Relaxed structures: P21/c SrNb2O6(101) on P21/c Ag2SiS3(10-1)

2 cells of SrNb2O6(101) on 2 of Ag2SiS3(10-1), with [010] along [101]; the film is strained by +3.3% and −1.8% in the plane and −0.5% along its normal. The learned potential PET-MAD placed the film on the substrate, for up to three pairs of terminations. DFT then relaxed up to 6 Å on each side of the interface, with the rest of the substrate held and the rest of the film rigid, and the same atoms of each slab alone.

The interface (48 Ag, 48 Nb, 144 O, 72 S, 24 Si and 24 Sr atoms), relaxed in r2SCAN+rVV10:
360
Lattice="0 11.5389 0 -13.223 0 0 0 0 56" pbc="T T F"
S -9.025 0.822 7.607
S -2.413 0.822 7.607
S -8.346 8.892 7.651
S -1.735 8.892 7.651
Ag -10.561 9.858 7.728
Ag -3.95 9.858 7.728
S -12.396 11.297 8.29
S -5.785 11.297 8.29
Si -7.928 10.809 8.397
Si -1.317 10.809 8.397
Ag -9.874 1.84 9.673
Ag -3.263 1.84 9.673
Ag -9.425 8.373 9.972
Ag -2.814 8.373 9.972
Si -12.373 11.022 10.434
Si -5.762 11.022 10.434
S -7.881 10.746 10.629
S -1.269 10.746 10.629
Ag -12.318 3.632 10.748
Ag -5.706 3.632 10.748
S -8.227 3.421 10.815
S -1.615 3.421 10.815
S -7.744 6.8 10.991
S -1.133 6.8 10.991
S -11.374 9.319 11.186
S -4.763 9.319 11.186
S -11.667 1.223 11.412
S -5.055 1.223 11.412
S -10.977 5.504 11.63
S -4.366 5.504 11.63
Si -8.809 5.214 11.749
Si -2.197 5.214 11.749
Ag -9.381 0.478 12.17
Ag -2.77 0.478 12.17
Ag -13.037 8.002 12.762
Ag -6.426 8.002 12.762
Ag -7.013 2.492 12.962
Ag -0.401 2.492 12.962
Ag -10.649 9.777 13.603
Ag -4.037 9.777 13.603
Si -10.943 5.275 13.819
Si -4.332 5.275 13.819
S -8.787 4.983 13.941
S -2.176 4.983 13.941
S -8.241 9.268 14.156
S -1.629 9.268 14.156
S -8.623 1.23 14.376
S -2.011 1.23 14.376
S -11.929 3.565 14.506
S -5.317 3.565 14.506
S -11.547 7.066 14.727
S -4.935 7.066 14.727
S -12.093 11.351 14.941
S -5.482 11.351 14.941
Si -7.638 11.059 15.064
Si -1.026 11.059 15.064
Ag -7.343 6.557 15.28
Ag -0.731 6.557 15.28
Ag -10.14 2.45 16.039
Ag -3.529 2.45 16.039
Ag -9.694 8.254 16.134
Ag -3.083 8.254 16.134
Ag -12.492 4.146 16.893
Ag -5.88 4.146 16.893
Si -12.197 11.183 17.109
Si -5.585 11.183 17.109
S -7.742 10.891 17.232
S -1.13 10.891 17.232
S -8.288 3.637 17.447
S -1.676 3.637 17.447
S -7.906 7.139 17.667
S -1.294 7.139 17.667
S -11.212 9.474 17.797
S -4.6 9.474 17.797
S -11.594 1.436 18.017
S -4.982 1.436 18.017
S -11.047 5.721 18.232
S -4.436 5.721 18.232
Si -8.891 5.429 18.355
Si -2.28 5.429 18.355
Ag -9.186 0.927 18.57
Ag -2.574 0.927 18.57
Ag -13 8.358 19.33
Ag -6.388 8.358 19.33
Ag -6.835 2.624 19.425
Ag -0.223 2.624 19.425
Ag -10.649 10.055 20.184
Ag -4.037 10.055 20.184
Si -10.943 5.553 20.4
Si -4.332 5.553 20.4
S -8.787 5.261 20.522
S -2.176 5.261 20.522
S -8.241 9.546 20.737
S -1.629 9.546 20.737
S -8.623 1.508 20.957
S -2.011 1.508 20.957
S -11.929 3.843 21.088
S -5.317 3.843 21.088
S -11.547 7.345 21.308
S -4.935 7.345 21.308
S -12.093 0.091 21.523
S -5.482 0.091 21.523
Si -7.638 11.338 21.645
Si -1.026 11.338 21.645
Ag -7.343 6.836 21.861
Ag -0.731 6.836 21.861
Ag -10.365 2.437 22.463
Ag -3.684 2.589 22.518
Ag -9.646 8.54 22.739
Ag -3.02 8.511 22.711
Ag -6.906 4.123 22.896
Ag -12.05 4.691 23.352
Si -5.431 11.326 23.709
Si -12.081 11.376 23.723
S -7.628 11.131 23.834
S -1.023 11.068 23.83
S -4.072 5.098 24.034
S -7.913 7.319 24.308
S -1.468 7.217 24.388
S -4.436 9.68 24.411
S -0.898 3.677 24.541
Ag -12.33 7.811 24.517
S -10.954 9.815 24.494
S -11.45 1.632 24.646
Ag -2.237 1.58 24.637
Ag -8.978 1.457 24.689
S -4.735 1.541 24.661
Ag -5.377 7.23 24.662
Si -2.206 5.301 24.926
S -8.114 3.824 24.97
S -10.989 5.791 25.235
Si -8.899 5.769 25.332
Ag -5.653 3.861 25.55
Ag -12.382 3.697 26.376
S -2.336 4.917 27.101
S -4.487 7.704 27.124
S -8.564 6.254 27.47
Si -4.127 5.836 27.904
Ag -0.495 6.195 27.902
S -11.803 7.626 28.009
S -5.48 4.198 28.073
Ag -6.679 7.775 28.064
S -10.707 3.808 28.245
Si -10.502 5.95 28.36
O -4.21 10.765 29.15
O -3.844 5.981 29.528
O -10.47 0.857 29.66
O -10.291 6.333 29.962
O -7.649 8.443 30.041
O -7.734 2.466 30.077
O -1.307 0.027 30.158
O -1.204 5.899 30.203
O -12.641 3.761 30.429
O -12.347 9.604 30.371
Nb -11.347 2.186 30.471
Nb -4.988 4.726 30.519
Nb -11.449 7.915 30.559
Nb -5.008 10.401 30.627
Sr -8.935 10.667 30.67
Sr -8.725 4.628 30.757
O -6.556 11.525 30.758
O -5.126 2.832 30.942
O -6.495 5.743 30.85
O -5.111 8.494 30.992
Sr -2.787 1.693 31.21
Sr -2.775 7.486 31.221
Nb -0.25 10.855 31.374
O -12.507 1.157 31.529
Nb -6.828 1.884 31.472
Nb -0.288 5.017 31.47
Nb -6.875 7.733 31.533
O -10.138 8.638 31.643
O -10.204 2.88 31.745
O -12.525 6.972 31.653
O -3.891 5.103 31.95
O -3.816 11.004 31.924
O -1.366 9.436 32.115
O -1.47 3.637 32.151
O -8.419 0.839 32.439
O -8.391 6.648 32.421
O -7.582 3.275 32.626
O -7.572 9.105 32.633
O -1.452 0.354 32.9
O -1.525 6.1 32.956
O -12.209 4.72 33.146
O -12.187 10.475 33.141
O -5.755 7.012 33.242
O -5.747 1.176 33.257
Nb -9.243 2.226 33.51
O -3.499 2.822 33.513
Nb -9.269 8.008 33.52
O -3.478 8.631 33.512
Nb -2.617 4.673 33.598
Nb -2.571 10.48 33.551
Sr -0.001 2.219 33.838
Sr -0.055 7.998 33.908
O -10.785 1.252 34.009
O -10.792 7.031 33.999
O -9.636 4.129 34.132
O -9.645 9.881 34.117
Sr -7.195 5.133 34.302
Sr -7.242 10.923 34.331
Nb -4.642 1.814 34.618
Nb -4.629 7.609 34.612
Nb -11.207 5.062 34.68
O -3.788 5.703 34.663
Nb -11.224 10.841 34.667
O -3.724 11.476 34.658
O -1.461 4.058 34.944
O -1.45 9.855 34.927
O -8.246 1.829 35.043
O -8.248 7.601 35.025
O -5.731 3.259 35.261
O -5.731 9.028 35.261
O -12.841 0.371 35.605
O -12.841 6.14 35.605
O -12.029 3.673 35.701
O -12.029 9.442 35.701
O -5.919 0.79 36.04
O -5.919 6.56 36.04
O -3.407 2.182 36.267
O -3.407 7.951 36.267
O -10.2 5.73 36.384
O -10.2 11.5 36.384
Nb -0.47 4.756 36.615
Nb -0.47 10.526 36.615
Nb -7.045 2.197 36.666
O -7.894 4.11 36.65
Nb -7.045 7.967 36.666
O -7.894 9.879 36.65
Sr -4.432 4.706 36.998
Sr -4.432 10.475 36.998
O -2.013 5.692 37.166
O -2.013 11.462 37.166
O -0.849 2.823 37.276
O -0.849 8.592 37.276
Sr -11.684 1.8 37.44
Sr -11.684 7.569 37.44
O -8.181 1.204 37.778
Nb -2.382 1.866 37.831
Nb -9.064 5.08 37.75
O -8.181 6.973 37.778
Nb -2.382 7.636 37.831
Nb -9.064 10.85 37.75
O -5.897 2.843 38.043
O -5.897 8.612 38.043
O -12.663 5.084 38.158
O -12.663 10.854 38.158
O -10.168 3.666 38.388
O -10.168 9.436 38.388
O -4.049 0.79 38.737
O -4.049 6.56 38.737
O -3.249 3.256 38.816
O -3.249 9.025 38.816
O -10.351 0.378 39.172
O -10.351 6.147 39.172
O -7.859 4.737 39.398
O -7.859 10.507 39.398
O -1.405 1.201 39.512
O -1.405 6.971 39.512
Nb -4.922 2.18 39.724
Nb -4.922 7.949 39.724
O -12.343 2.842 39.775
Nb -11.461 4.731 39.809
O -12.343 8.611 39.775
Nb -11.461 10.501 39.809
Sr -8.844 2.237 40.113
Sr -8.844 8.006 40.113
O -6.449 1.224 40.279
O -6.449 6.994 40.279
O -5.287 4.122 40.388
O -5.287 9.892 40.388
Sr -2.87 5.111 40.555
Sr -2.87 10.881 40.555
Nb -0.259 1.849 40.89
Nb -6.831 5.054 40.945
O -12.625 5.71 40.908
Nb -0.259 7.619 40.89
Nb -6.831 10.823 40.945
O -12.625 11.479 40.908
O -10.322 4.082 41.17
O -10.322 9.851 41.17
O -3.888 1.871 41.285
O -3.888 7.641 41.285
O -1.38 3.259 41.513
O -1.38 9.028 41.513
O -8.49 0.371 41.857
O -8.49 6.14 41.857
O -7.678 3.673 41.953
O -7.678 9.442 41.953
O -1.567 0.79 42.293
O -1.567 6.56 42.293
O -12.279 2.182 42.519
O -12.279 7.951 42.519
O -5.849 5.73 42.636
O -5.849 11.5 42.636
O -3.55 4.116 42.89
Nb -9.291 4.748 42.895
O -3.55 9.885 42.89
Nb -9.291 10.518 42.895
Nb -2.643 2.212 42.96
Nb -2.643 7.981 42.96
Sr -0.059 4.655 43.222
Sr -0.059 10.425 43.222
O -10.895 5.657 43.397
O -10.895 11.426 43.397
O -9.73 2.784 43.543
O -9.73 8.553 43.543
Sr -7.215 1.839 43.629
Sr -7.215 7.609 43.629
Nb -11.257 1.774 44.017
Nb -4.686 5.12 43.986
Nb -11.257 7.544 44.017
Nb -4.686 10.89 43.986
O -3.821 1.212 44.075
O -3.821 6.982 44.075
O -1.521 2.819 44.298
O -1.521 8.589 44.298
O -8.322 5.18 44.418
O -8.322 10.95 44.418
O -5.806 3.743 44.657
O -5.806 9.512 44.657
O -12.957 0.709 44.898
O -12.957 6.479 44.898
O -12.059 3.128 45.163
O -12.059 8.898 45.163
O -5.908 0.428 45.491
O -5.908 6.198 45.491
O -3.416 4.58 45.609
O -3.416 10.35 45.609
O -10.342 1.055 45.761
O -7.993 2.943 45.849
O -10.342 6.825 45.761
O -7.993 8.713 45.849
Nb -0.378 2.053 46.113
Nb -0.378 7.822 46.113
Nb -7.029 4.801 46.176
Nb -7.029 10.571 46.176
Sr -4.486 2.367 46.358
Sr -4.486 8.137 46.358
O -2.156 1.287 46.643
O -2.156 7.057 46.643
O -0.686 3.981 46.842
Sr -11.563 4.899 46.842
O -0.686 9.751 46.842
Sr -11.563 10.668 46.842
Nb -9.085 1.856 46.855
Nb -2.228 5.128 46.923
Nb -9.085 7.625 46.855
Nb -2.228 10.898 46.923
O -8.142 0.21 47.312
O -8.142 5.979 47.312
O -6.032 3.987 47.382
O -6.032 9.757 47.382
O -12.758 1.295 47.48
O -12.758 7.064 47.48
O -10 2.961 47.906
O -10 8.731 47.906
O -3.083 4.757 48.375
O -3.083 10.527 48.375

The strained slab of P21/c SrNb2O6(101) alone (48 Nb, 144 O and 24 Sr atoms), relaxed in r2SCAN+rVV10:
216
Lattice="0 11.5389 0 -13.223 0 0 0 0 33.6" pbc="T T F"
O -4.233 4.997 7.19
O -4.234 10.764 7.189
O -10.502 1.038 7.683
O -10.502 6.807 7.683
O -7.736 2.718 8.111
O -7.736 8.487 8.111
O -1.251 0.025 8.199
O -1.251 5.795 8.199
O -12.338 3.824 8.281
O -12.339 9.594 8.281
O -6.606 0.019 8.741
Nb -11.419 2.155 8.717
Nb -5.065 4.633 8.652
Sr -8.955 4.864 8.742
O -6.607 5.789 8.742
Nb -11.419 7.924 8.717
Nb -5.065 10.401 8.651
Sr -8.955 10.633 8.743
O -5.124 2.704 8.954
O -5.124 8.474 8.955
Sr -2.794 1.646 9.229
Sr -2.794 7.415 9.228
Nb -0.244 4.988 9.403
Nb -0.244 10.758 9.403
Nb -6.898 1.931 9.469
Nb -6.899 7.701 9.469
O -12.528 1.085 9.72
O -12.528 6.854 9.72
O -10.174 2.935 9.84
O -10.175 8.704 9.84
O -3.863 5.188 9.956
O -3.862 10.957 9.955
O -1.371 3.59 10.098
O -1.371 9.359 10.098
O -8.441 0.86 10.427
O -8.442 6.63 10.427
O -7.564 3.283 10.69
O -7.565 9.053 10.69
O -1.478 0.277 10.925
O -1.478 6.047 10.925
O -12.175 4.62 11.16
O -12.175 10.39 11.16
O -5.759 1.192 11.272
O -5.759 6.962 11.272
O -3.468 2.801 11.513
O -3.469 8.571 11.512
Nb -9.238 2.227 11.571
Nb -2.598 4.659 11.585
Nb -9.239 7.996 11.572
Nb -2.599 10.428 11.584
O -10.773 1.222 12.04
Sr -0.06 2.178 11.952
O -10.773 6.992 12.04
Sr -0.06 7.948 11.952
O -9.613 4.106 12.201
O -9.614 9.875 12.201
Sr -7.218 5.123 12.349
Sr -7.219 10.893 12.349
Nb -4.641 1.795 12.624
Nb -4.641 7.564 12.624
Nb -11.21 5.036 12.692
O -3.742 5.668 12.675
Nb -11.21 10.806 12.692
O -3.742 11.437 12.674
O -1.452 4.053 12.947
O -1.452 9.822 12.947
O -8.228 1.782 13.076
O -8.228 7.551 13.076
O -5.718 3.226 13.287
O -5.718 8.995 13.287
O -12.828 0.338 13.631
O -12.828 6.107 13.631
O -12.016 3.64 13.727
O -12.016 9.409 13.727
O -5.905 0.757 14.066
O -5.905 6.527 14.066
O -3.394 2.149 14.293
O -3.394 7.918 14.293
O -10.187 5.697 14.41
O -10.187 11.467 14.41
Nb -0.457 4.723 14.641
Nb -0.457 10.493 14.641
Nb -7.032 2.164 14.692
O -7.881 4.077 14.676
Nb -7.032 7.934 14.692
O -7.881 9.846 14.676
Sr -4.419 4.673 15.024
Sr -4.419 10.442 15.024
O -2 5.659 15.192
O -2 11.429 15.192
O -0.835 2.79 15.302
O -0.835 8.559 15.302
Sr -11.67 1.767 15.466
Sr -11.67 7.536 15.466
O -8.167 1.171 15.804
Nb -9.051 5.047 15.777
O -8.167 6.94 15.804
Nb -9.051 10.816 15.777
Nb -2.369 1.833 15.857
Nb -2.369 7.603 15.857
O -5.884 2.81 16.069
O -5.884 8.579 16.069
O -12.65 5.051 16.184
O -12.65 10.821 16.184
O -10.155 3.633 16.414
O -10.155 9.402 16.414
O -4.036 0.757 16.763
O -3.236 3.223 16.843
O -4.036 6.527 16.763
O -3.236 8.992 16.843
O -10.338 0.345 17.198
O -10.338 6.114 17.198
O -7.846 4.704 17.424
O -7.846 10.473 17.424
O -1.391 1.168 17.538
O -1.391 6.937 17.538
Nb -4.909 2.147 17.75
Nb -4.909 7.916 17.75
O -12.33 2.809 17.801
Nb -11.448 4.698 17.835
O -12.33 8.578 17.801
Nb -11.448 10.468 17.835
Sr -8.831 2.204 18.14
Sr -8.831 7.973 18.14
O -6.436 1.191 18.305
O -6.436 6.961 18.305
O -5.274 4.089 18.414
O -5.274 9.858 18.414
Sr -2.856 5.078 18.581
Sr -2.856 10.848 18.581
Nb -0.246 1.816 18.916
O -12.612 5.677 18.934
Nb -0.246 7.586 18.916
O -12.612 11.446 18.934
Nb -6.818 5.021 18.971
Nb -6.818 10.79 18.971
O -10.309 4.049 19.197
O -10.309 9.818 19.197
O -3.874 1.838 19.311
O -3.874 7.607 19.311
O -1.366 3.226 19.539
O -1.366 8.995 19.539
O -8.476 0.338 19.883
O -8.476 6.107 19.883
O -7.665 3.64 19.98
O -7.665 9.409 19.98
O -1.554 0.757 20.319
O -1.554 6.527 20.319
O -12.265 2.149 20.545
O -12.265 7.918 20.545
O -5.836 5.697 20.662
O -5.836 11.467 20.662
O -3.537 4.083 20.916
Nb -9.278 4.715 20.921
O -3.537 9.852 20.916
Nb -9.278 10.485 20.921
Nb -2.63 2.179 20.986
Nb -2.63 7.948 20.986
Sr -0.046 4.622 21.248
Sr -0.046 10.392 21.248
O -10.881 5.624 21.423
O -10.881 11.393 21.423
O -9.717 2.751 21.569
O -9.717 8.52 21.569
Sr -7.202 1.806 21.655
Sr -7.202 7.576 21.655
Nb -11.244 1.741 22.043
Nb -4.673 5.087 22.012
Nb -11.244 7.511 22.043
Nb -4.673 10.857 22.012
O -3.808 1.179 22.101
O -3.808 6.949 22.101
O -1.508 2.786 22.325
O -1.508 8.556 22.325
O -8.309 5.147 22.444
O -8.309 10.916 22.444
O -5.793 3.71 22.683
O -5.793 9.479 22.683
O -12.944 0.676 22.924
O -12.944 6.446 22.924
O -12.046 3.095 23.189
O -12.046 8.865 23.189
O -5.895 0.395 23.517
O -5.895 6.165 23.517
O -3.403 4.547 23.635
O -3.403 10.316 23.635
O -10.329 1.022 23.787
O -10.329 6.792 23.787
O -7.98 2.91 23.875
O -7.98 8.68 23.875
Nb -0.364 2.019 24.139
Nb -0.364 7.789 24.139
Nb -7.016 4.768 24.202
Nb -7.016 10.538 24.202
Sr -4.473 2.334 24.384
Sr -4.473 8.104 24.384
O -2.143 1.254 24.669
O -2.143 7.024 24.669
Nb -9.072 1.823 24.881
O -0.673 3.948 24.868
Sr -11.55 4.865 24.868
Nb -2.215 5.095 24.949
Nb -9.072 7.592 24.881
O -0.673 9.718 24.868
Sr -11.55 10.635 24.868
Nb -2.215 10.865 24.949
O -8.128 0.177 25.338
O -8.128 5.946 25.338
O -6.019 3.954 25.409
O -6.019 9.724 25.409
O -12.745 1.262 25.506
O -12.745 7.031 25.506
O -9.987 2.928 25.932
O -9.987 8.698 25.932
O -3.07 4.724 26.401
O -3.07 10.494 26.401
